Relaxed point defects in Ag2Na4MnCl8 (P4/nmm)

Each is one defect in a periodic cell, named by the atoms that it adds and removes. Nearby atoms may have rearranged, and its site needn't be the most stable one. Unless it was free, the lattice is the bulk crystal's, which may come from another functional.

One Ag vacancy (Ag7Cl32Mn4Na16, net moment 0.1 μB), relaxed in r2SCAN+rVV10:
59
Lattice="-7.7985 -7.7985 0 7.7985 -7.7985 0 0 23.3954 11.0254" pbc="T T T"
Cl 1.925 -9.724 0
Ag 0 -7.798 0
Ag 3.959 -7.799 0.008
Cl -1.925 -5.873 0
Cl 5.739 -5.739 0
Ag -3.899 -3.899 0
Ag 3.899 -3.899 0
Ag 0 -3.839 0.008
Cl 2.059 -2.059 0
Cl 1.91 -5.889 0.163
Cl -5.773 -5.773 0.173
Cl 0.14 -4.062 2.735
Na 1.92 -1.929 2.711
Cl -4.062 0.14 2.735
Cl 3.766 0.144 2.732
Cl 0.204 0.204 2.735
Na -1.929 1.92 2.711
Mn 1.929 1.929 2.714
Cl 0.144 3.766 2.732
Cl 0.144 -7.654 2.767
Na -1.956 -5.857 2.751
Mn 1.942 -5.856 2.757
Cl -4.076 -4.076 2.767
Cl 3.725 -4.074 2.78
Na -5.857 -1.956 2.751
Cl -5.86 1.939 5.311
Cl 1.961 1.961 5.282
Cl 1.948 -1.952 5.504
Na 0.012 0.012 5.471
Cl -1.952 1.948 5.504
Na -3.904 3.894 5.51
Na 0 3.899 5.513
Na 3.904 3.904 5.515
Cl 1.952 5.85 5.521
Na -3.899 7.799 5.513
Na 3.899 7.799 5.513
Cl -1.948 9.751 5.521
Na 0 11.698 5.513
Na -0.012 7.786 5.555
Cl -1.961 5.837 5.744
Cl 5.86 5.86 5.715
Cl -3.725 11.872 8.245
Cl -0.143 4.033 8.293
Mn -1.929 5.87 8.311
Na 1.929 5.879 8.314
Cl -0.204 7.595 8.29
Cl -3.766 7.655 8.293
Cl 4.062 7.659 8.29
Na -1.92 9.727 8.314
Na 5.857 9.754 8.274
Cl -0.14 11.86 8.29
Cl 4.076 11.874 8.258
Mn -1.942 13.655 8.268
Na 1.956 13.655 8.274
Cl -0.144 15.453 8.259
Cl 5.773 13.572 10.852
Cl -1.91 13.687 10.862
Ag 0.001 11.638 11.017
Ag -3.959 15.597 11.017
